Relaxed surfaces of Y2S3 (R-3c)

Miller indices refer to the conventional cell with roughly a = 6.9 Å, c = 18.5 Å. A slab's termination, or an adsorbate's site, needn't be the most stable one. Unless it was free, the lattice is the bulk crystal's, which may come from another functional.

A (01-12) slab (18 S and 12 Y atoms), relaxed in r2SCAN:
30
Lattice="6.8952 0 0 0 7.3431 0 0 0 28.3586" pbc="T T F"
S 4.5 1.544 7.675
S 5.843 5.216 7.675
Y 6.71 2.766 8.316
Y 3.633 6.438 8.316
S 1.386 0.631 9.02
S 2.062 4.303 9.02
Y 3.405 2.212 10.091
Y 0.043 5.884 10.091
S 5.827 3.323 10.734
S 4.516 6.995 10.734
S 2.401 2.048 12.639
S 1.047 5.719 12.639
Y 0.014 3.189 13.204
Y 3.434 6.861 13.204
S 5.517 1.085 14.179
S 4.826 4.757 14.179
Y 3.434 2.653 15.154
Y 0.014 6.325 15.154
S 2.401 0.123 15.719
S 1.047 3.795 15.719
S 4.516 2.519 17.624
S 5.827 6.191 17.624
Y 0.043 3.63 18.267
Y 3.405 7.302 18.267
S 1.386 1.54 19.338
S 2.062 5.211 19.338
Y 3.633 3.076 20.042
Y 6.71 6.748 20.042
S 4.5 0.627 20.684
S 5.843 4.298 20.684

A (0001) slab (18 S and 12 Y atoms), relaxed in r2SCAN:
30
Lattice="6.8952 0 0 -3.4476 5.9715 0 0 0 33.1757" pbc="T T F"
S 4.523 0.117 8.781
S 1.288 1.996 8.781
S 4.532 3.858 8.781
Y 0 0 9.82
Y 0 3.981 9.885
Y 3.448 1.99 10.294
S -0.952 2.029 11.815
S 2.167 4.132 11.815
S -1.214 5.782 11.815
Y 0 0 13.365
Y 0 3.981 13.609
S 0.997 1.873 15.078
S -2.324 4.171 15.078
S 1.327 5.898 15.078
Y 3.448 1.99 16.212
Y 0 0 16.964
S 2.45 0.117 18.098
S 5.568 2.063 18.098
S 2.324 3.791 18.098
Y 0 3.981 19.567
Y 3.448 1.99 19.81
S 1.214 2.18 21.361
S -2.167 3.83 21.361
S 0.952 5.933 21.361
Y 0 0 22.882
Y 0 3.981 23.291
Y 3.448 1.99 23.356
S -1.075 1.873 24.395
S 2.363 4.104 24.395
S -1.288 5.966 24.395

A (22-43) slab (42 S and 28 Y atoms), relaxed in r2SCAN with the first 22 atoms held:
70
Lattice="11.9429 0 0 1.9905 12.8132 0 0 0 27.0713" pbc="T T F"
Y 11.943 11.58 11.79
Y 3.981 12.191 11.961
S 2.182 10.12 12.461
S 5.78 10.12 12.461
Y 5.971 1.738 12.62
S 7.962 6.87 12.631
Y 9.952 2.35 12.791
S 9.952 10.031 12.78
S 3.789 6.78 12.95
S 12.135 6.78 12.95
Y 1.99 4.709 13.45
Y 5.971 5.321 13.621
S 4.173 3.25 14.121
S 7.77 3.25 14.121
S 9.952 -0.001 14.291
Y 9.952 7.681 14.28
S 11.943 3.161 14.441
Y 1.99 8.292 14.451
S 4.173 12.723 14.611
S 7.77 12.723 14.611
Y 5.971 10.652 15.11
Y 9.952 11.264 15.281
S 10.564 0.508 7.795
S 2.314 1.976 7.897
S 5.926 1.824 8.142
Y 13.503 10.787 8.462
Y 6.042 12.784 8.595
Y 7.97 0.128 8.765
S 7.987 11.087 8.845
Y 11.988 2.311 9.247
S 1.892 8.132 9.175
S 4.006 11.097 9.397
Y 4.002 3.262 9.519
S 9.755 7.534 9.54
S 11.214 10.636 9.499
S 6.182 7.626 9.663
Y 8.008 5.732 10.268
Y 12.008 6.461 10.33
S 10.222 4.061 10.445
S 1.759 4.288 10.639
Y 4.024 8.6 10.849
Y 8.037 9.271 10.842
S 3.895 1.057 11.044
S 5.999 4.092 11.149
S 8.169 0.867 11.294
S 11.779 0.814 11.362
S 8.126 9.216 15.71
S 11.736 9.163 15.777
S 1.963 5.938 15.922
S 4.067 8.973 16.028
Y 11.868 0.759 16.229
Y 3.938 1.431 16.222
S 6.202 5.742 16.432
S 9.683 5.969 16.626
Y 7.897 3.569 16.741
Y 11.897 4.298 16.803
S 1.78 2.404 17.409
S 10.15 2.497 17.531
Y 3.96 6.769 17.552
S 10.681 12.207 17.572
S 5.946 11.747 17.675
Y 7.917 7.72 17.824
S 6.07 1.898 17.896
S 1.965 11.757 18.226
Y 11.935 9.902 18.306
Y 3.91 10.06 18.477
Y 8.392 12.056 18.609
S 2.036 8.206 18.929
S 5.648 8.054 19.175
S 9.341 9.523 19.277

A (11-20) slab (18 S and 12 Y atoms), relaxed in r2SCAN:
30
Lattice="7.3431 0 0 0.8684 10.0355 0 0 0 24.9363" pbc="T T F"
S 4.323 7.527 7.709
S 1.179 1.044 8.07
S 6.599 3.974 8.07
Y 6.211 6.431 9.025
Y 2.434 8.622 9.025
Y 6.126 1.546 9.16
Y 1.652 3.472 9.16
S 1.602 6.077 9.91
S 7.043 8.976 9.91
S 3.889 2.509 10.437
S 0.217 2.509 11.235
S 5.309 5.993 11.477
S 3.336 9.06 11.477
Y 2.761 6.501 12.352
Y 5.884 8.553 12.352
Y 2.327 1.483 12.584
Y 5.45 3.535 12.584
S 4.875 0.976 13.459
S 2.902 4.042 13.459
S 0.651 7.527 13.701
S 4.323 7.527 14.499
S 1.168 1.059 15.026
S 6.609 3.958 15.026
Y 6.56 6.564 15.776
Y 2.086 8.49 15.776
Y 5.777 1.414 15.911
Y 2 3.604 15.911
S 1.613 6.062 16.867
S 7.033 8.992 16.867
S 3.889 2.509 17.227

A (12-32) slab (30 S and 20 Y atoms), relaxed in r2SCAN:
50
Lattice="10.073 0 0 4.0869 11.5025 0 0 0 26.7131" pbc="T T F"
S 10.221 9.815 7.681
S 8.99 0.328 8.338
S 2.404 2.617 8.659
Y 12.725 9.15 8.665
Y 8.048 9.088 8.917
S 12.17 6.684 9.202
S 5.375 9.129 9.228
Y 6.587 0.304 9.461
Y 1.298 0.515 9.525
S 5.621 5.148 9.857
S 8.088 11.285 10.272
Y 3.057 4.41 10.365
S 8.396 7.24 10.635
Y 7.942 4.573 10.998
S 11.665 9.849 11.036
S 7.228 2.03 11.412
Y 5.626 7.264 11.48
S 10.563 4.475 11.626
Y 10.993 7.21 11.569
S 0.772 0.549 12.123
S 3.622 2.748 12.59
S 3.328 6.549 12.599
Y 3.432 0.009 12.918
Y 8.334 0.018 13.062
S 6.888 5.374 13.27
S 6.639 8.975 13.443
Y 1.106 2.828 13.651
Y 6.008 2.837 13.795
S 5.818 0.098 14.123
S 10.199 7.8 14.114
S 8.668 2.297 14.59
Y 12.607 7.139 15.145
S 13.037 9.873 15.087
Y 7.901 7.084 15.233
S 2.212 0.816 15.301
S 1.861 4.499 15.677
Y 5.585 9.775 15.715
S 5.131 7.109 16.078
Y 10.47 9.939 16.348
S 5.439 3.064 16.441
S 7.906 9.2 16.856
Y 8.142 2.331 17.188
Y 2.853 2.542 17.252
S 8.152 5.22 17.485
S 11.43 7.665 17.511
Y 5.479 5.26 17.796
Y 10.875 5.198 18.048
S 7.036 0.229 18.054
S 10.523 2.518 18.375
S 3.306 4.534 19.032

A (12-35) slab (36 S and 24 Y atoms), relaxed in r2SCAN:
60
Lattice="7.3431 0 0 3.2373 17.9536 0 0 0 27.8357" pbc="T T F"
S 7.215 0.888 8.264
S 0.839 4.344 8.337
Y 5.724 3.138 8.612
S 4.667 5.518 8.638
S 3.694 1.247 8.977
Y 5.002 17.177 8.981
Y 2.261 6.212 9.563
S 6.999 15.578 9.559
S 3.344 15.309 9.922
Y 1.583 2.565 10.143
Y 8.881 17.371 10.058
S 8.466 10.966 10.536
S 7.528 7.501 10.752
Y 6.041 9.839 10.847
S 3.873 8.089 10.952
S 4.9 12.205 10.998
S 6.368 3.112 11.17
Y 5.457 5.821 11.266
S 1.147 0.197 11.523
S 2.831 4.533 11.501
Y 2.42 13.084 11.546
Y 5.77 15.605 11.921
Y 1.825 9.182 12.419
S 8.028 17.349 12.587
S 7.511 13.902 13.116
Y 6.567 1.382 13.298
S 6.553 9.792 13.43
S 3.839 14.555 13.446
Y 5.372 12.236 13.65
S 2.828 11.229 13.851
S 5.384 5.828 13.985
Y 2.839 4.821 14.185
S 4.372 2.502 14.39
S 1.659 7.265 14.406
Y 8.988 15.675 14.538
S 0.701 3.155 14.72
S 3.421 17.661 15.248
Y 6.386 7.874 15.417
Y 2.442 1.452 15.914
Y 5.791 3.973 16.29
S 5.38 12.523 16.334
S 7.064 16.86 16.313
Y 2.755 11.235 16.57
S 9.186 13.944 16.665
S 3.311 4.851 16.838
S 4.339 8.967 16.884
Y 2.17 7.218 16.989
S 8.026 9.556 17.083
S 7.088 6.091 17.299
Y 6.628 14.492 17.693
Y 9.911 17.64 17.778
S 4.868 1.748 17.914
S 1.213 1.479 18.277
Y 5.951 10.845 18.273
S 4.518 15.809 18.858
Y 6.447 17.834 18.855
S 3.545 11.539 19.197
Y 9.83 13.919 19.224
S 7.373 12.712 19.499
S 8.34 16.168 19.572

A (12-35) slab (54 S and 36 Y atoms), relaxed in r2SCAN:
90
Lattice="7.3431 0 0 3.2373 17.9536 0 0 0 33.6171" pbc="T T F"
S 8.073 4.29 8.416
S 7.091 0.865 8.538
Y 5.589 3.071 8.735
S 4.581 5.462 8.675
S 3.499 1.187 8.955
Y 4.701 17.034 9.381
Y 2.183 6.148 9.605
S 2.843 15.221 9.624
Y 8.477 17.209 9.888
S 6.578 15.429 10.017
Y 1.495 2.54 10.231
S 8.41 10.88 10.4
Y 5.994 9.789 10.722
S 7.477 7.443 10.779
S 3.809 8.047 10.922
S 4.738 12.033 10.862
S 6.294 3.186 11.286
Y 5.385 5.837 11.284
Y 9.66 13.053 11.352
S 2.775 4.504 11.602
S 1.314 0.307 11.91
Y 1.789 9.179 12.365
S 8.338 17.335 12.505
Y 5.987 15.948 12.613
S 7.556 13.793 13.078
S 3.815 14.559 13.225
Y 6.458 1.473 13.35
S 6.527 9.832 13.308
Y 5.31 12.251 13.488
S 2.768 11.262 13.729
S 5.334 5.929 14.038
Y 2.783 4.881 14.275
S 1.656 7.319 14.466
Y 9.058 15.515 14.52
S 4.323 2.507 14.659
S 0.725 3.139 14.811
Y 6.454 8.083 15.336
S 6.535 16.47 15.325
Y 2.285 0.992 15.532
S 10.364 17.742 15.486
Y 5.922 4.234 16.182
S 5.242 12.625 16.238
Y 2.723 11.418 16.396
S 4.344 9.171 16.679
S 8.929 13.899 16.668
S 3.388 5.066 16.95
S 7.973 9.794 16.938
Y 2.251 7.547 17.221
S 7.075 6.339 17.379
Y 6.395 14.731 17.435
Y 6.795 0.018 18.085
S 1.953 1.222 18.131
S 5.782 2.494 18.292
Y 5.863 10.882 18.281
S 4.249 15.826 18.807
S 7.994 16.457 18.958
Y 3.26 3.449 19.097
S 3.318 11.645 19.151
Y 9.535 14.083 19.342
S 6.983 13.035 19.579
S 2.207 7.703 19.888
Y 7.007 6.714 20.129
S 5.79 9.132 20.309
Y 5.859 17.492 20.267
S 1.159 4.405 20.392
S 4.761 5.171 20.539
Y 6.33 3.017 21.004
S 3.979 1.629 21.113
Y 3.185 9.785 21.252
S 0.422 0.704 21.707
S 9.542 14.46 22.015
Y 2.657 5.911 22.265
Y 6.932 13.128 22.333
S 6.023 15.778 22.332
S 8.509 10.917 22.696
S 7.579 6.931 22.755
S 4.84 11.521 22.838
Y 6.324 9.175 22.896
S 3.907 8.084 23.217
Y 3.479 16.425 23.387
S 5.739 3.535 23.6
Y 3.84 1.755 23.73
S 2.132 3.743 23.993
Y 2.791 12.817 24.012
Y 7.616 1.931 24.236
S 8.819 17.778 24.662
S 7.736 13.502 24.942
Y 6.728 15.893 24.882
S 1.989 0.146 25.079
S 4.244 14.674 25.201
